Relaxed structures from a DFT study of a free-standing 0.43 nm diameter [2-1-10] nanowire of TaN (P-6m2); 4 atoms per repeat

They can include metastable forms, forms that only their symmetry keeps from distorting, and reference structures, such as a clean host or a free molecule. Many lattices were held, and may come from another functional.

A wire (2 N and 2 Ta atoms), relaxed in PBEsol:
4
Lattice="2.9372 0 0 0 14 0 0 -7 12.1244" pbc="T F F"
Ta 0.04 3.553 4.759
N 2.923 4.801 6.107
N 0.035 2.237 6.404
Ta 1.51 3.409 6.979

A wire (2 N and 2 Ta atoms), relaxed in PBEsol:
4
Lattice="2.9372 0 0 0 14 0 0 -7 12.1244" pbc="T F F"
Ta 0 3.5 4.782
N 0 2.225 6.235
N 0 4.775 6.235
Ta 1.469 3.5 6.997

A wire (2 N and 2 Ta atoms), relaxed in r2SCAN:
4
Lattice="2.9372 0 0 0 14 0 0 -7 12.1244" pbc="T F F"
Ta 0.027 3.564 4.738
N 0.022 4.792 6.107
N 0.026 2.237 6.421
Ta 1.496 3.407 6.983
